Relaxed point defects in WBS2Se (R3m)

Each is one defect in a periodic cell, named by the atoms that it adds and removes. Nearby atoms may have rearranged, and its site needn't be the most stable one. Unless it was free, the lattice is the bulk crystal's, which may come from another functional.

One interstitial H atom (B18HS36Se18W18, charge +1), loosely relaxed in r2SCAN+rVV10:
91
Lattice="-4.8031 -8.3192 0 4.8031 -8.3192 0 1.601 -4.6218 19.4941" pbc="T T T"
S 0.002 -16.634 0.053
S -1.598 -13.86 0.053
S 1.605 -13.858 0.053
S -3.199 -11.089 0.053
S 0.004 -11.087 0.055
S 3.206 -11.087 0.054
S -1.596 -8.315 0.054
S 1.605 -8.314 0.054
S 0.004 -5.541 0.053
W 0.001 -12.93 1.6
W -1.598 -10.16 1.601
W 1.605 -10.156 1.602
W -3.198 -7.384 1.594
W 0.006 -7.382 1.6
W 3.204 -7.382 1.6
W -1.594 -4.61 1.6
W 1.605 -4.612 1.602
W 0.005 -1.84 1.6
S 0 -16.634 3.143
S -1.599 -13.859 3.148
S 1.604 -13.856 3.141
S -3.199 -11.088 3.147
S 0.003 -11.086 3.147
S 3.206 -11.086 3.147
S -1.595 -8.315 3.142
S 1.605 -8.312 3.147
S 0.004 -5.54 3.148
H -3.171 -7.396 5.016
S 0.035 -7.392 6.246
S 3.205 -7.392 6.245
S 0.016 -12.921 6.251
S 3.223 -12.921 6.252
S -1.574 -10.167 6.252
S 1.62 -10.159 6.259
S 4.812 -10.17 6.25
S 1.62 -4.615 6.256
S 1.621 -15.706 6.363
W -0.032 -14.749 7.801
W -1.575 -11.998 7.798
W 1.621 -12.003 7.803
W -3.184 -9.286 7.804
W 0.018 -9.227 7.804
W 3.226 -9.226 7.803
W 1.621 -6.464 7.799
W -1.534 -6.435 7.805
W 0.013 -3.682 7.8
S 1.616 -15.705 9.31
S 1.62 -4.614 9.345
S 0.017 -12.926 9.357
S 3.223 -12.927 9.356
S -1.579 -10.163 9.358
S 1.62 -10.157 9.351
S 4.817 -10.166 9.358
S 0.029 -7.385 9.359
S 3.212 -7.385 9.36
Se 1.605 -17.555 12.666
Se 0.004 -14.782 12.666
Se 3.205 -14.782 12.665
Se -1.597 -12.009 12.666
Se 1.605 -12.009 12.666
Se 4.807 -12.009 12.666
Se 0.004 -9.236 12.666
Se 3.206 -9.236 12.666
Se 1.605 -6.463 12.666
B 1.604 -15.708 13.594
B 0.003 -12.935 13.594
B 3.205 -12.935 13.593
B -1.598 -10.162 13.594
B 1.604 -10.162 13.594
B 4.807 -10.162 13.594
B 0.003 -7.389 13.593
B 3.205 -7.389 13.594
B 1.604 -4.616 13.594
B 1.603 -15.716 15.278
B 0.002 -12.944 15.278
B 3.204 -12.944 15.277
B -1.599 -10.17 15.278
B 1.603 -10.17 15.278
B 4.805 -10.17 15.278
B 0.002 -7.397 15.277
B 3.204 -7.397 15.278
B 1.603 -4.624 15.278
Se 1.603 -19.416 16.205
Se 0.002 -16.643 16.205
Se 3.204 -16.643 16.205
Se -1.599 -13.87 16.205
Se 1.603 -13.87 16.205
Se 4.805 -13.87 16.204
Se 0.002 -11.097 16.205
Se 3.204 -11.097 16.204
Se 1.603 -8.324 16.204

One interstitial H atom (B18HS36Se18W18, charge -1), relaxed in r2SCAN+rVV10:
91
Lattice="-4.8031 -8.3192 0 4.8031 -8.3192 0 1.601 -4.6218 19.4941" pbc="T T T"
S -1.604 -8.306 0.046
S 1.61 -8.317 0.038
S 1.592 -2.768 0.032
S 0.014 -16.624 0.06
S 3.212 -11.091 0.059
S -3.175 -5.557 0.052
S -0.016 -5.545 0.05
W -0.02 -12.927 1.466
W -1.586 -10.175 1.566
W 1.598 -10.16 1.582
W -3.17 -7.368 1.634
W 0.012 -7.396 1.591
W 3.204 -7.37 1.582
W -1.6 -4.632 1.632
W 1.609 -4.62 1.565
W 0.014 -1.833 1.597
S -0.001 -16.63 3.145
S -1.551 -13.837 3.1
S -3.183 -11.1 3.122
S 0.016 -11.144 3.103
S 3.209 -11.073 3.144
S -1.569 -8.358 3.135
S 1.614 -8.32 3.133
S 0.035 -5.551 3.145
S 1.774 -13.944 3.333
H -2.023 -6.196 4.215
S 1.597 -15.72 6.268
S -0.003 -12.946 6.263
S 3.198 -12.941 6.272
S -1.606 -10.174 6.258
S 1.592 -10.176 6.261
S 4.798 -10.171 6.26
S -0.012 -7.397 6.26
S 3.197 -7.398 6.261
S 1.597 -4.626 6.259
W -0.004 -14.788 7.816
W -1.605 -12.018 7.809
W 1.593 -12.015 7.819
W -3.207 -9.242 7.813
W -0.005 -9.241 7.809
W 3.196 -9.243 7.809
W -1.606 -6.47 7.818
W 1.594 -6.47 7.809
W 0 -3.694 7.813
S 1.594 -15.72 9.365
S -0.009 -12.944 9.364
S 3.198 -12.941 9.364
S -1.606 -10.173 9.358
S 1.594 -10.168 9.361
S 4.796 -10.17 9.359
S -0.005 -7.399 9.361
S 3.193 -7.399 9.358
S 1.597 -4.628 9.359
Se 1.605 -17.558 12.668
Se 0.004 -14.786 12.668
Se 3.206 -14.785 12.668
Se -1.598 -12.012 12.668
Se 1.605 -12.012 12.667
Se 4.807 -12.012 12.668
Se 0.003 -9.238 12.668
Se 3.206 -9.238 12.667
Se 1.604 -6.465 12.67
B 1.605 -15.711 13.601
B 0.003 -12.938 13.598
B 3.206 -12.938 13.599
B -1.598 -10.165 13.6
B 1.604 -10.165 13.597
B 4.807 -10.165 13.601
B 0.003 -7.392 13.601
B 3.205 -7.392 13.6
B 1.604 -4.618 13.601
B 1.603 -15.72 15.282
B 0.002 -12.947 15.278
B 3.204 -12.947 15.28
B -1.599 -10.173 15.281
B 1.602 -10.174 15.278
B 4.805 -10.174 15.282
B 0.001 -7.4 15.282
B 3.203 -7.4 15.281
B 1.603 -4.627 15.282
Se 1.603 -19.418 16.213
Se 0.001 -16.646 16.212
Se 3.204 -16.646 16.214
Se -1.599 -13.872 16.211
Se 1.602 -13.872 16.21
Se 4.805 -13.872 16.212
Se 0.002 -11.1 16.208
Se 3.202 -11.1 16.209
Se 1.602 -8.328 16.211
S 1.615 -15.681 19.485
S 4.774 -10.176 19.489

One interstitial H atom (B18HS36Se18W18, atomic moments summing to 0.8 μB), loosely relaxed in r2SCAN+rVV10:
91
Lattice="-4.8031 -8.3192 0 4.8031 -8.3192 0 1.601 -4.6218 19.4941" pbc="T T T"
S -0.001 -5.543 0.049
S -0.002 -16.636 0.051
S -1.602 -13.863 0.051
S 1.6 -13.863 0.05
S -3.203 -11.089 0.051
S -0.001 -11.089 0.051
S 3.201 -11.089 0.05
S -1.602 -8.317 0.05
S 1.6 -8.317 0.051
W 0 -12.933 1.598
W -1.601 -10.159 1.598
W 1.601 -10.159 1.598
W -3.202 -7.386 1.597
W 0 -7.386 1.597
W 3.202 -7.386 1.599
W -1.6 -4.613 1.597
W 1.601 -4.613 1.598
W 0 -1.84 1.598
S -0.001 -16.635 3.146
S -1.603 -13.861 3.147
S 1.602 -13.862 3.144
S -3.203 -11.089 3.146
S -0.001 -11.088 3.146
S 3.201 -11.089 3.145
S -1.602 -8.314 3.145
S 1.6 -8.315 3.146
S -0.001 -5.542 3.145
S 1.585 -15.74 6.247
S 0.014 -12.979 6.214
S 3.199 -12.967 6.246
S -1.616 -10.167 6.214
S 1.596 -10.191 6.239
S -0.007 -7.412 6.245
S 4.788 -10.195 6.256
S 3.184 -7.418 6.258
S 1.583 -4.65 6.274
W -1.57 -12.017 7.717
W -0.015 -14.807 7.795
W 1.59 -12.039 7.778
W -3.215 -9.265 7.794
W -0.014 -9.266 7.78
W 3.189 -9.262 7.799
W -1.615 -6.493 7.792
W 1.578 -6.496 7.817
W -0.024 -3.72 7.816
S 1.586 -15.739 9.341
S -0.027 -12.956 9.323
S 3.164 -12.969 9.344
S -1.616 -10.214 9.319
S 1.581 -10.198 9.334
S 4.79 -10.183 9.35
S -0.029 -7.445 9.34
S 3.194 -7.423 9.351
S 1.481 -4.7 9.459
H 0.572 -5.208 10.427
Se 1.602 -17.556 12.673
Se 0.001 -14.783 12.673
Se 3.203 -14.783 12.677
Se -1.601 -12.011 12.676
Se 1.602 -12.01 12.673
Se 4.804 -12.008 12.692
Se 0.001 -9.237 12.673
Se 3.204 -9.237 12.674
Se 1.605 -6.467 12.693
B 1.601 -15.71 13.605
B 0.001 -12.937 13.604
B 3.199 -12.938 13.609
B -1.601 -10.163 13.604
B 1.602 -10.163 13.604
B 4.804 -10.156 13.61
B -0.003 -7.393 13.609
B 3.21 -7.394 13.61
B 1.604 -4.617 13.615
B 1.6 -15.718 15.288
B -0.001 -12.945 15.287
B 3.2 -12.945 15.291
B -1.602 -10.172 15.286
B 1.601 -10.172 15.286
B 4.803 -10.17 15.291
B -0.002 -7.4 15.291
B 3.204 -7.4 15.292
B 1.602 -4.626 15.295
Se 1.601 -19.416 16.22
Se 0.001 -16.644 16.222
Se 3.2 -16.645 16.218
Se -1.6 -13.872 16.22
Se 1.599 -13.872 16.218
Se 4.801 -13.872 16.22
Se -0.001 -11.098 16.215
Se 3.201 -11.098 16.217
Se 1.601 -8.326 16.218
